Relaxed point defects in InGaSnO5 (Pnma)

Each is one defect in a periodic cell, named by the atoms that it adds and removes. Nearby atoms may have rearranged, and its site needn't be the most stable one. Unless it was free, the lattice is the bulk crystal's, which may come from another functional.

Sn in place of one O atom (Ga12In12O59Sn13, charge +3, atomic moments summing to 0.7 μB), loosely relaxed in r2SCAN:
96
Lattice="-10.297 0 0 0 0 -10.434 0 -11.6277 0" pbc="T T T"
O -2.685 -4.852 -10.304
O -2.697 -8.74 -10.207
O -2.671 -1.018 -10.248
O -0.804 -10.697 -10.01
O -0.865 -6.8 -9.931
O -0.866 -2.947 -9.937
Sn -7.601 -8.744 -9.786
O -4.42 -6.787 -9.765
Sn -7.591 -4.893 -9.788
O -4.358 -2.939 -9.772
Sn -7.596 -1.042 -9.782
O -4.38 -10.718 -9.742
Ga -4.485 -8.763 -9.248
In -0.6 -8.756 -9.192
In -0.58 -4.859 -9.165
Ga -4.442 -4.824 -9.217
Ga -4.43 -1.054 -9.207
In -0.59 -1.019 -9.2
O -6.191 -8.817 -8.419
O -6.163 -4.873 -8.431
O -6.163 -1.023 -8.434
O -8.942 -8.693 -8.293
O -8.923 -4.989 -8.275
O -8.935 -0.992 -8.293
O -3.857 -8.718 -7.415
O -3.807 -4.86 -7.397
O -3.826 -1.018 -7.395
O -0.93 -8.643 -7.157
O -0.953 -4.804 -7.156
O -0.951 -0.984 -7.183
Ga -9.439 -8.628 -6.5
Ga -9.464 -4.816 -6.48
Ga -9.477 -1.126 -6.5
In -5.776 -8.724 -6.442
In -5.749 -4.842 -6.438
In -5.77 -0.96 -6.444
Sn -2.503 -8.687 -5.984
O -9.356 -2.957 -5.971
O -9.5 -10.597 -5.912
Sn -2.483 -4.817 -5.896
Sn -2.492 -1.01 -5.923
O -9.561 -6.765 -5.798
O -6.084 -10.646 -5.664
O -6.009 -6.808 -5.671
O -6.046 -2.891 -5.693
O -2.339 -10.646 -5.307
O -7.871 -8.693 -5.262
O -7.801 -4.884 -5.29
O -7.902 -0.942 -5.268
O -2.408 -6.782 -5.185
O -2.511 -2.9 -5.125
O -4.172 -8.753 -4.658
O -4.26 -4.847 -4.704
O -4.247 -0.925 -4.719
Ga -0.544 -10.778 -4.578
O -0.841 -1.028 -4.565
Sn -7.864 -10.649 -4.503
Sn -7.757 -6.768 -4.477
O -0.893 -4.779 -4.492
Sn -7.813 -2.92 -4.535
O -0.896 -8.709 -4.416
Ga -0.561 -6.628 -4.278
In -4.53 -6.761 -3.958
In -4.539 -2.885 -3.965
Ga -0.818 -2.903 -3.955
In -4.659 -10.679 -3.943
O -9.495 -10.645 -3.251
O -9.332 -2.921 -3.278
O -9.287 -6.689 -3.221
O -6.586 -10.614 -2.956
O -6.431 -6.85 -2.972
O -6.493 -2.91 -3.022
Sn -2.104 -8.864 -2.721
O -1.356 -7.018 -2.16
O -1.347 -2.878 -2.139
O -4.15 -10.808 -1.96
O -4.039 -6.992 -1.955
O -4.135 -2.919 -1.967
In -9.664 -2.958 -1.26
In -9.544 -10.714 -1.211
In -9.633 -6.802 -1.222
Ga -5.876 -2.952 -1.195
Ga -5.874 -10.723 -1.12
Ga -5.81 -6.832 -1.127
O -5.902 -4.894 -0.662
O -5.956 -1.01 -0.653
O -5.871 -8.778 -0.592
Sn -2.676 -2.925 -0.636
Sn -2.721 -10.729 -0.531
O -9.398 -8.75 -0.529
Sn -2.697 -6.766 -0.491
O -9.395 -4.88 -0.497
O -9.372 -1.024 -0.528
O -7.614 -10.692 -0.062
O -7.58 -6.829 -0.099
O -7.589 -2.968 -0.092

Sn in place of one O atom (Ga12In12O59Sn13, charge +5, atomic moments summing to 0.7 μB), loosely relaxed in r2SCAN:
96
Lattice="-10.297 0 0 0 0 -10.434 0 -11.6277 0" pbc="T T T"
O -7.663 -10.609 -10.426
O -2.721 -4.833 -10.309
O -2.745 -8.68 -10.234
O -0.841 -10.604 -10.129
O -2.716 -0.914 -10.122
O -4.576 -10.639 -9.952
O -0.915 -6.755 -9.958
O -0.876 -2.877 -9.884
Sn -7.619 -8.596 -9.765
O -4.374 -6.721 -9.788
Sn -7.608 -4.801 -9.794
O -4.446 -2.873 -9.801
Sn -7.657 -0.962 -9.784
In -0.579 -8.654 -9.196
Ga -4.481 -8.533 -9.198
Ga -4.454 -4.863 -9.222
In -0.569 -4.848 -9.186
Ga -4.514 -1.004 -9.208
In -0.58 -0.916 -9.182
O -6.169 -4.743 -8.453
O -6.216 -0.883 -8.452
O -6.184 -8.642 -8.422
O -8.941 -8.757 -8.283
O -8.922 -4.847 -8.275
O -8.943 -0.939 -8.266
O -3.842 -8.798 -7.428
O -3.821 -4.833 -7.408
O -3.943 -1.008 -7.341
O -0.947 -8.803 -7.193
O -0.947 -4.814 -7.188
O -0.926 -0.912 -7.147
Ga -9.469 -8.668 -6.486
Ga -9.494 -4.962 -6.475
In -5.769 -4.859 -6.466
Ga -9.433 -0.973 -6.481
In -5.901 -0.971 -6.467
In -5.771 -8.758 -6.426
Sn -2.491 -8.695 -5.953
O -9.381 -6.828 -5.954
Sn -2.502 -0.984 -6
Sn -2.465 -4.874 -5.929
O -9.497 -10.702 -5.837
O -9.538 -2.835 -5.831
O -6.05 -6.792 -5.713
O -6.02 -2.883 -5.653
O -5.966 -10.724 -5.569
O -2.428 -10.669 -5.32
O -7.812 -8.788 -5.266
O -7.862 -4.813 -5.312
O -2.475 -6.789 -5.182
O -2.328 -2.901 -5.207
O -7.831 -0.961 -5.225
O -4.243 -8.712 -4.729
O -4.218 -4.842 -4.722
O -0.788 -4.939 -4.582
Ga -0.569 -10.566 -4.487
O -0.902 -8.716 -4.528
Sn -7.814 -6.786 -4.545
Sn -7.811 -2.928 -4.492
Sn -7.769 -10.657 -4.42
Ga -0.537 -3.08 -4.365
O -3.937 -1.007 -4.346
O -1.025 -0.895 -4.28
In -4.534 -6.779 -3.984
Ga -0.803 -6.823 -3.996
In -4.499 -10.573 -3.93
In -4.65 -3.021 -3.944
O -9.329 -6.894 -3.288
O -9.407 -10.676 -3.212
O -9.342 -2.944 -3.234
O -6.487 -6.665 -3.048
O -6.488 -2.884 -2.953
O -6.344 -10.632 -2.877
Sn -2.454 -1.126 -2.843
O -3.014 -10.843 -2.332
O -1.367 -6.762 -2.175
O -1.413 -2.694 -2.084
O -4.155 -6.839 -1.978
O -3.979 -2.468 -1.994
In -9.694 -6.714 -1.292
In -9.502 -10.579 -1.198
Ga -5.898 -6.701 -1.233
In -9.669 -2.876 -1.229
Ga -5.887 -2.838 -1.124
Ga -6.005 -10.596 -0.986
O -5.969 -8.675 -0.665
Sn -2.689 -6.75 -0.667
O -5.885 -4.754 -0.68
O -5.979 -0.924 -0.659
O -9.387 -8.634 -0.508
O -9.419 -4.804 -0.509
O -9.43 -0.928 -0.514
Sn -2.763 -10.593 -0.367
Sn -2.693 -2.927 -0.432
O -7.571 -6.702 -0.125
O -7.63 -2.868 -0.091

Sn in place of one Ga atom (Ga11In12O60Sn13, charge +1), loosely relaxed in r2SCAN:
96
Lattice="-10.297 0 0 0 0 -10.434 0 -11.6277 0" pbc="T T T"
O -7.621 -10.658 -10.43
O -2.69 -4.845 -10.361
O -2.691 -8.743 -10.343
O -2.686 -0.949 -10.34
O -4.419 -10.662 -9.894
O -0.87 -10.659 -9.913
O -0.902 -6.786 -9.931
O -0.9 -2.905 -9.93
Sn -7.623 -4.846 -9.762
Sn -7.644 -8.673 -9.745
O -4.301 -6.785 -9.729
O -4.301 -2.904 -9.729
Sn -7.646 -1.018 -9.746
Ga -4.352 -8.684 -9.199
In -0.596 -8.709 -9.181
Ga -4.364 -4.845 -9.207
In -0.607 -4.846 -9.187
Ga -4.35 -1.006 -9.195
In -0.595 -0.982 -9.179
O -6.119 -8.738 -8.49
O -6.124 -4.844 -8.472
O -6.119 -0.952 -8.491
O -8.949 -4.843 -8.254
O -8.95 -8.675 -8.234
O -8.949 -1.007 -8.233
O -3.792 -8.774 -7.387
O -3.79 -4.847 -7.378
O -3.793 -0.925 -7.385
O -0.994 -8.724 -7.186
O -0.989 -4.85 -7.182
O -0.995 -0.976 -7.184
In -5.762 -8.711 -6.469
In -5.75 -4.846 -6.461
In -5.763 -0.981 -6.471
Ga -9.554 -8.705 -6.404
Ga -9.539 -4.847 -6.424
Ga -9.554 -0.986 -6.403
O -9.48 -10.659 -5.904
Sn -2.457 -8.718 -5.864
O -9.48 -6.779 -5.897
Sn -2.46 -4.846 -5.861
O -9.479 -2.913 -5.898
Sn -2.457 -0.974 -5.861
O -6.037 -10.66 -5.75
O -6.041 -6.783 -5.728
O -6.042 -2.908 -5.729
O -7.831 -8.718 -5.304
O -7.834 -4.846 -5.306
O -7.831 -0.972 -5.303
O -2.463 -10.66 -5.132
O -2.464 -6.787 -5.129
O -2.463 -2.905 -5.129
O -4.261 -8.711 -4.728
O -4.258 -4.846 -4.708
O -4.262 -0.981 -4.728
Sn -7.827 -10.658 -4.595
Sn -7.841 -6.778 -4.567
Sn -7.841 -2.914 -4.568
O -0.814 -8.725 -4.534
O -0.834 -4.846 -4.514
O -0.813 -0.965 -4.533
In -4.507 -10.66 -4.057
Ga -0.724 -10.659 -4.021
In -4.548 -6.78 -3.975
Ga -0.765 -6.781 -4.004
In -4.547 -2.912 -3.975
Ga -0.764 -2.912 -4.003
O -9.266 -10.653 -3.243
O -9.313 -6.788 -3.244
O -9.312 -2.893 -3.244
O -6.457 -10.652 -3.087
O -6.507 -6.759 -3.058
O -6.507 -2.937 -3.06
O -1.294 -10.665 -2.176
O -1.364 -6.808 -2.171
O -1.363 -2.899 -2.171
O -4.034 -10.669 -2.055
O -4.181 -6.81 -1.96
O -4.181 -2.881 -1.959
In -9.672 -10.66 -1.24
In -9.709 -6.78 -1.245
Ga -5.94 -6.731 -1.236
Ga -5.941 -2.96 -1.236
In -9.709 -2.913 -1.244
Sn -5.833 -10.661 -1.133
Sn -2.61 -10.661 -0.669
O -6.036 -8.667 -0.716
Sn -2.691 -6.785 -0.657
O -5.988 -4.845 -0.692
Sn -2.69 -2.906 -0.657
O -6.049 -1.026 -0.725
O -9.398 -8.72 -0.493
O -9.418 -4.847 -0.498
O -9.4 -0.971 -0.492
O -7.619 -6.766 -0.076
O -7.622 -2.927 -0.074

Sn in place of one In atom (Ga12In11O60Sn13, charge +1), loosely relaxed in r2SCAN:
96
Lattice="-10.297 0 0 0 0 -10.434 0 -11.6277 0" pbc="T T T"
O -2.678 -4.846 -10.352
O -2.652 -8.734 -10.336
O -2.651 -0.959 -10.337
O -0.804 -10.66 -9.96
O -0.873 -6.788 -9.938
O -0.874 -2.902 -9.938
Sn -7.6 -8.728 -9.78
Sn -7.616 -4.845 -9.788
Sn -7.6 -0.963 -9.78
O -4.31 -10.661 -9.747
O -4.312 -6.796 -9.738
O -4.312 -2.897 -9.74
Ga -4.366 -8.723 -9.206
In -0.625 -8.706 -9.164
Ga -4.368 -4.846 -9.215
In -0.595 -4.845 -9.195
Ga -4.366 -0.97 -9.207
In -0.626 -0.985 -9.164
O -6.126 -8.77 -8.466
O -6.128 -4.843 -8.482
O -6.126 -0.923 -8.467
O -8.954 -8.733 -8.292
O -8.938 -4.84 -8.271
O -8.954 -0.95 -8.292
O -3.779 -8.722 -7.382
O -3.79 -4.85 -7.388
O -3.779 -0.976 -7.383
O -0.976 -8.797 -7.164
O -0.98 -4.851 -7.191
O -0.975 -0.904 -7.163
In -5.739 -8.72 -6.456
In -5.75 -4.847 -6.47
In -5.738 -0.972 -6.457
Ga -9.517 -8.723 -6.427
Ga -9.525 -4.846 -6.436
Ga -9.515 -0.969 -6.427
Sn -2.46 -8.725 -5.855
O -9.46 -6.796 -5.929
Sn -2.458 -4.846 -5.875
O -9.462 -2.895 -5.928
Sn -2.459 -0.967 -5.854
O -9.488 -10.66 -5.827
O -6.028 -10.66 -5.724
O -6.044 -6.783 -5.731
O -6.043 -2.909 -5.731
O -7.832 -8.728 -5.294
O -7.839 -4.845 -5.305
O -7.831 -0.963 -5.294
O -2.465 -10.659 -5.106
O -2.456 -6.786 -5.141
O -2.455 -2.906 -5.142
O -4.257 -8.716 -4.709
O -4.254 -4.846 -4.713
O -4.256 -0.975 -4.71
Sn -7.81 -10.659 -4.556
Sn -7.838 -6.782 -4.573
Sn -7.838 -2.909 -4.574
O -0.829 -8.728 -4.5
O -0.827 -4.846 -4.529
O -0.831 -0.963 -4.497
In -4.531 -10.659 -3.989
Ga -0.735 -10.659 -4.031
In -4.552 -6.781 -3.976
Ga -0.778 -6.778 -4.004
In -4.553 -2.911 -3.976
Ga -0.777 -2.914 -4.003
O -9.32 -6.786 -3.26
O -9.319 -2.895 -3.26
O -9.273 -10.655 -3.165
O -6.481 -10.657 -3.051
O -6.512 -6.784 -3.053
O -6.512 -2.9 -3.054
O -1.366 -6.789 -2.17
O -1.365 -2.917 -2.17
O -1.274 -10.663 -2.124
O -4.127 -10.66 -1.984
O -4.177 -6.813 -1.963
O -4.177 -2.885 -1.964
In -9.704 -6.772 -1.259
In -9.703 -2.92 -1.259
Sn -9.711 -10.659 -1.21
Ga -5.894 -10.659 -1.232
Ga -5.935 -6.791 -1.226
Ga -5.934 -2.902 -1.226
O -5.998 -8.747 -0.7
Sn -2.693 -6.786 -0.655
O -6.011 -4.846 -0.709
Sn -2.691 -2.908 -0.656
O -5.997 -0.944 -0.701
Sn -2.686 -10.66 -0.642
O -9.433 -8.756 -0.57
O -9.432 -0.934 -0.572
O -9.407 -4.846 -0.511
O -7.715 -10.66 -0.138
O -7.646 -6.805 -0.09
O -7.646 -2.886 -0.092

In in place of one O atom (Ga12In13O59Sn12, charge +1), loosely relaxed in r2SCAN:
96
Lattice="-10.297 0 0 0 0 -10.434 0 -11.6277 0" pbc="T T T"
O -2.8 -1.018 -10.432
O -2.623 -4.876 -10.316
O -0.862 -6.837 -9.905
O -0.858 -2.871 -9.946
Sn -7.601 -4.909 -9.774
O -4.346 -3.018 -9.779
Sn -7.617 -0.998 -9.797
O -4.213 -10.656 -9.663
Sn -7.697 -8.807 -9.737
O -4.246 -6.804 -9.729
Ga -4.563 -8.688 -9.471
Ga -4.544 -1.086 -9.473
In -0.59 -0.827 -9.342
Ga -4.334 -4.9 -9.179
In -0.583 -4.852 -9.189
In -0.699 -8.821 -9.127
O -6.178 -8.739 -8.462
O -6.107 -4.966 -8.47
O -6.144 -1.072 -8.465
O -8.916 -4.853 -8.263
O -8.972 -0.809 -8.315
O -9.015 -8.881 -8.225
In -2.68 -10.615 -8.078
O -3.759 -8.828 -7.408
O -3.779 -4.842 -7.363
O -3.737 -0.772 -7.433
O -1.007 -1.139 -7.279
O -0.963 -4.805 -7.181
O -0.987 -8.211 -7.141
In -5.728 -8.682 -6.474
In -5.752 -4.816 -6.451
Ga -9.56 -0.998 -6.48
In -5.72 -0.921 -6.482
Ga -9.564 -8.599 -6.396
Ga -9.495 -4.812 -6.431
O -9.371 -2.902 -5.963
O -9.622 -10.622 -5.874
O -9.364 -6.699 -5.893
Sn -2.439 -4.832 -5.867
Sn -2.411 -8.576 -5.805
Sn -2.397 -1.042 -5.842
O -5.986 -10.622 -5.742
O -5.992 -6.776 -5.708
O -5.989 -2.843 -5.735
O -7.831 -0.907 -5.373
O -2.37 -10.625 -5.339
O -7.833 -8.71 -5.342
O -7.734 -4.804 -5.258
O -2.46 -2.928 -5.098
O -2.469 -6.699 -5.022
O -4.195 -8.693 -4.709
O -4.275 -4.812 -4.716
O -4.187 -0.943 -4.732
Sn -7.802 -10.628 -4.61
O -0.741 -8.619 -4.554
O -0.753 -4.812 -4.554
Sn -7.79 -2.854 -4.58
O -0.731 -1.017 -4.619
Sn -7.785 -6.758 -4.548
Ga -0.609 -10.622 -4.237
In -4.488 -10.632 -4.005
Ga -0.693 -6.701 -3.962
In -4.533 -2.88 -3.963
Ga -0.718 -2.92 -3.995
In -4.516 -6.741 -3.946
O -9.244 -10.578 -3.275
O -9.267 -2.872 -3.265
O -9.245 -6.739 -3.204
O -6.463 -10.661 -3.105
O -6.467 -6.907 -3.044
O -6.479 -2.815 -3.04
O -1.395 -10.692 -2.458
O -1.306 -6.721 -2.162
O -1.323 -2.925 -2.185
O -4.195 -10.7 -1.973
O -4.142 -3.055 -1.965
O -4.137 -6.803 -1.94
In -9.83 -10.745 -1.345
Ga -5.956 -10.681 -1.287
In -9.661 -2.969 -1.255
In -9.679 -6.865 -1.197
Ga -5.915 -6.821 -1.231
Ga -5.895 -3.019 -1.213
Sn -2.599 -10.73 -0.844
Sn -2.625 -6.801 -0.657
O -6.047 -4.943 -0.742
Sn -2.644 -2.972 -0.665
O -5.867 -8.748 -0.621
O -9.29 -1.012 -0.61
O -5.853 -0.993 -0.634
O -9.383 -4.889 -0.494
O -9.52 -8.86 -0.439
O -7.526 -10.685 -0.109
O -2.644 -8.79 -0.062
O -7.65 -6.898 -0.083
O -7.541 -2.946 -0.064

In in place of one O atom (Ga12In13O59Sn12, charge +3), loosely relaxed in r2SCAN:
96
Lattice="-10.297 0 0 0 0 -10.434 0 -11.6277 0" pbc="T T T"
O -2.692 -8.735 -10.302
O -2.666 -4.855 -10.338
O -2.712 -0.984 -10.156
O -0.837 -10.651 -10.088
O -0.866 -2.901 -9.962
O -0.882 -6.786 -9.942
Sn -7.593 -8.661 -9.776
O -4.318 -6.773 -9.757
Sn -7.597 -4.83 -9.781
Sn -7.604 -0.985 -9.772
O -4.434 -10.65 -9.716
O -4.384 -2.944 -9.74
Ga -4.447 -8.653 -9.219
In -0.605 -8.717 -9.219
Ga -4.427 -4.882 -9.215
In -0.602 -4.854 -9.185
Ga -4.483 -1.021 -9.194
In -0.61 -0.958 -9.192
O -6.17 -8.66 -8.423
O -6.161 -4.9 -8.434
O -6.199 -1.041 -8.397
O -8.951 -8.746 -8.307
O -8.94 -4.697 -8.286
O -8.96 -0.974 -8.293
O -3.831 -8.697 -7.408
O -3.809 -4.825 -7.396
O -3.861 -0.971 -7.37
O -0.96 -8.703 -7.201
O -0.965 -4.858 -7.173
O -0.952 -0.972 -7.159
Ga -9.478 -8.559 -6.514
Ga -9.482 -4.847 -6.483
Ga -9.465 -1.043 -6.489
In -5.767 -8.715 -6.434
In -5.748 -4.823 -6.439
In -5.775 -0.955 -6.413
O -9.355 -6.726 -5.993
O -9.493 -10.676 -5.918
Sn -2.498 -8.657 -5.937
Sn -2.484 -4.851 -5.899
Sn -2.5 -0.98 -5.933
O -9.566 -2.903 -5.803
O -6.069 -10.662 -5.654
O -6.04 -6.777 -5.694
O -6.009 -2.87 -5.655
O -2.353 -10.633 -5.291
O -7.884 -8.73 -5.275
O -7.816 -4.793 -5.3
O -7.879 -0.973 -5.26
O -2.403 -2.9 -5.18
O -2.513 -6.77 -5.14
O -4.248 -8.743 -4.714
O -4.254 -4.818 -4.701
Ga -0.542 -10.499 -4.61
O -0.836 -8.632 -4.585
O -4.137 -0.918 -4.6
Sn -7.852 -10.649 -4.507
Sn -7.815 -6.752 -4.55
O -0.873 -4.897 -4.509
Sn -7.777 -2.908 -4.487
O -0.882 -0.947 -4.463
Ga -0.609 -3.034 -4.237
In -4.543 -6.777 -3.972
Ga -0.815 -6.765 -3.973
In -4.632 -10.621 -3.937
In -4.513 -2.9 -3.941
O -9.498 -10.668 -3.254
O -9.332 -6.762 -3.289
O -9.305 -2.946 -3.223
O -6.501 -6.764 -3.031
O -6.455 -2.841 -2.983
O -6.578 -10.665 -2.949
In -1.646 -0.604 -2.549
O -1.352 -6.828 -2.156
O -1.379 -2.67 -2.202
O -4.148 -6.787 -1.97
O -4.129 -10.604 -1.949
O -4.095 -2.741 -1.937
In -9.674 -6.761 -1.274
In -9.466 -10.618 -1.21
Ga -5.893 -6.75 -1.213
In -9.641 -2.93 -1.221
Ga -5.852 -2.888 -1.152
Ga -5.87 -10.632 -1.109
O -5.924 -4.821 -0.663
O -5.943 -8.701 -0.644
Sn -2.679 -6.791 -0.648
O -5.91 -0.946 -0.596
Sn -2.78 -10.671 -0.482
O -9.372 -8.689 -0.535
O -9.407 -4.851 -0.5
Sn -2.702 -2.937 -0.549
O -9.4 -0.958 -0.545
O -7.598 -6.751 -0.102
O -7.608 -2.896 -0.101
O -7.6 -10.648 -0.031

In in place of one O atom (Ga12In13O59Sn12, charge +5), loosely relaxed in r2SCAN:
96
Lattice="-10.297 0 0 0 0 -10.434 0 -11.6277 0" pbc="T T T"
O -7.655 -10.623 -10.403
O -2.697 -4.851 -10.313
O -0.852 -10.61 -10.176
O -2.749 -8.681 -10.223
O -2.712 -0.923 -10.227
O -0.904 -6.764 -9.956
O -4.584 -10.647 -9.936
O -0.885 -2.88 -9.899
Sn -7.617 -8.6 -9.75
O -4.366 -6.717 -9.781
Sn -7.604 -4.796 -9.786
O -4.388 -2.894 -9.769
Sn -7.647 -0.984 -9.772
In -0.57 -8.667 -9.202
Ga -4.479 -8.517 -9.175
Ga -4.428 -4.858 -9.204
In -0.569 -4.847 -9.178
Ga -4.506 -1.032 -9.222
In -0.589 -0.924 -9.198
O -6.156 -4.762 -8.455
O -6.182 -8.632 -8.411
O -6.205 -0.925 -8.441
O -8.944 -8.731 -8.267
O -8.923 -4.766 -8.266
O -8.955 -0.949 -8.274
O -3.847 -8.771 -7.408
O -3.811 -4.845 -7.392
O -3.909 -0.956 -7.368
O -0.96 -8.817 -7.209
O -0.953 -4.824 -7.181
O -0.943 -0.91 -7.167
Ga -9.497 -8.651 -6.46
Ga -9.499 -4.912 -6.461
In -5.768 -4.859 -6.466
Ga -9.45 -0.988 -6.483
In -5.851 -0.957 -6.451
In -5.779 -8.746 -6.412
O -9.389 -6.798 -5.952
Sn -2.498 -0.974 -5.981
Sn -2.483 -8.689 -5.946
Sn -2.46 -4.865 -5.907
O -9.488 -10.713 -5.848
O -9.563 -2.835 -5.807
O -6.055 -6.788 -5.703
O -6.023 -2.883 -5.68
O -5.981 -10.7 -5.573
O -2.427 -10.652 -5.298
O -7.856 -4.803 -5.311
O -7.833 -8.778 -5.25
O -2.458 -6.79 -5.167
O -2.367 -2.893 -5.184
O -7.822 -0.959 -5.234
O -4.235 -8.709 -4.711
O -4.223 -4.852 -4.72
O -0.83 -8.713 -4.578
O -0.802 -4.905 -4.551
Ga -0.559 -10.59 -4.504
Sn -7.82 -6.773 -4.544
Sn -7.813 -2.916 -4.505
Sn -7.773 -10.659 -4.433
O -4.031 -0.981 -4.431
Ga -0.568 -3.034 -4.28
O -1.005 -0.896 -4.325
In -4.542 -6.777 -3.973
Ga -0.795 -6.809 -3.997
In -4.642 -3.006 -3.977
In -4.491 -10.575 -3.925
O -9.329 -6.869 -3.281
O -9.404 -10.676 -3.209
O -9.318 -2.918 -3.221
O -6.494 -6.675 -3.04
O -6.487 -2.885 -2.982
O -6.344 -10.633 -2.875
In -2.506 -1.138 -2.859
O -3.011 -10.829 -2.312
O -1.364 -6.796 -2.174
O -1.397 -2.718 -2.122
O -4.159 -6.848 -1.969
O -4.029 -2.574 -1.988
In -9.69 -6.721 -1.285
In -9.465 -10.588 -1.197
Ga -5.903 -6.701 -1.226
In -9.675 -2.886 -1.227
Ga -5.886 -2.86 -1.166
Ga -6.006 -10.609 -0.978
O -5.975 -8.687 -0.658
Sn -2.685 -6.757 -0.667
O -5.897 -4.761 -0.682
O -5.964 -0.938 -0.653
O -9.377 -8.647 -0.505
O -9.419 -4.812 -0.5
Sn -2.686 -2.957 -0.482
O -9.427 -0.932 -0.514
Sn -2.789 -10.583 -0.362
O -7.575 -6.706 -0.11
O -7.625 -2.873 -0.106

In in place of one O atom (Ga12In13O59Sn12, charge +2, atomic moments summing to 0.7 μB), loosely relaxed in r2SCAN:
96
Lattice="-10.297 0 0 0 0 -10.434 0 -11.6277 0" pbc="T T T"
O -2.628 -4.87 -10.341
O -0.858 -6.844 -9.918
O -0.85 -2.893 -9.927
Sn -7.649 -8.763 -9.765
Sn -7.596 -4.88 -9.772
Sn -7.623 -0.997 -9.767
O -4.209 -10.675 -9.687
O -4.225 -6.796 -9.731
O -4.241 -2.958 -9.74
Ga -4.561 -8.666 -9.479
Ga -4.544 -1.08 -9.463
In -0.59 -0.892 -9.274
In -0.637 -8.838 -9.218
Ga -4.308 -4.876 -9.197
In -0.566 -4.871 -9.195
O -6.159 -8.728 -8.464
O -6.084 -4.91 -8.5
O -6.143 -1.077 -8.456
O -8.983 -8.847 -8.277
O -8.968 -0.867 -8.281
O -8.908 -4.852 -8.246
In -2.66 -10.654 -8.085
O -3.735 -8.899 -7.44
O -3.778 -4.842 -7.37
O -3.731 -0.768 -7.438
O -0.999 -8.542 -7.165
O -0.976 -4.792 -7.2
O -1.025 -0.973 -7.207
In -5.728 -8.682 -6.479
In -5.752 -4.821 -6.477
In -5.736 -0.953 -6.472
Ga -9.524 -8.675 -6.449
Ga -9.542 -4.82 -6.402
Ga -9.551 -0.951 -6.446
O -9.562 -10.629 -5.891
O -9.459 -6.776 -5.891
Sn -2.438 -4.828 -5.876
O -9.471 -2.857 -5.9
O -5.993 -10.635 -5.769
Sn -2.432 -8.611 -5.787
Sn -2.431 -1.037 -5.784
O -6.017 -6.759 -5.732
O -6.017 -2.883 -5.736
O -7.808 -8.711 -5.37
O -7.812 -0.927 -5.366
O -7.823 -4.817 -5.289
O -2.441 -10.64 -5.242
O -2.446 -6.714 -5.073
O -2.438 -2.931 -5.084
O -4.242 -8.678 -4.738
O -4.257 -4.822 -4.72
O -4.242 -0.973 -4.738
Sn -7.812 -10.632 -4.643
Sn -7.811 -6.772 -4.579
O -0.716 -4.826 -4.587
Sn -7.81 -2.866 -4.585
O -0.842 -8.688 -4.475
O -0.802 -0.96 -4.517
In -4.547 -10.635 -4.052
Ga -0.678 -10.63 -4.115
In -4.528 -6.739 -3.959
Ga -0.694 -6.732 -3.997
In -4.534 -2.906 -3.958
Ga -0.685 -2.92 -4.007
O -9.257 -10.589 -3.31
O -9.256 -6.804 -3.227
O -9.254 -2.818 -3.237
O -6.504 -10.648 -3.101
O -6.483 -6.886 -3.065
O -6.484 -2.799 -3.056
O -1.273 -10.704 -2.207
O -1.311 -6.695 -2.181
O -1.31 -2.964 -2.19
O -4.211 -10.728 -2.033
O -4.148 -6.821 -1.951
O -4.146 -2.984 -1.951
In -9.6 -10.703 -1.345
Ga -5.958 -10.687 -1.3
Ga -5.923 -6.778 -1.259
In -9.679 -6.824 -1.227
Ga -5.915 -2.987 -1.249
In -9.668 -2.947 -1.241
Sn -2.695 -10.694 -0.835
Sn -2.626 -6.786 -0.676
O -6.015 -4.89 -0.739
Sn -2.624 -2.955 -0.673
O -5.852 -8.765 -0.62
O -5.845 -0.975 -0.61
O -9.453 -8.81 -0.488
O -9.368 -4.877 -0.494
O -9.379 -0.972 -0.528
O -7.555 -10.686 -0.13
O -2.635 -8.794 -0.052
O -7.601 -6.859 -0.109
O -7.568 -2.912 -0.095
O -2.658 -0.953 -0.01
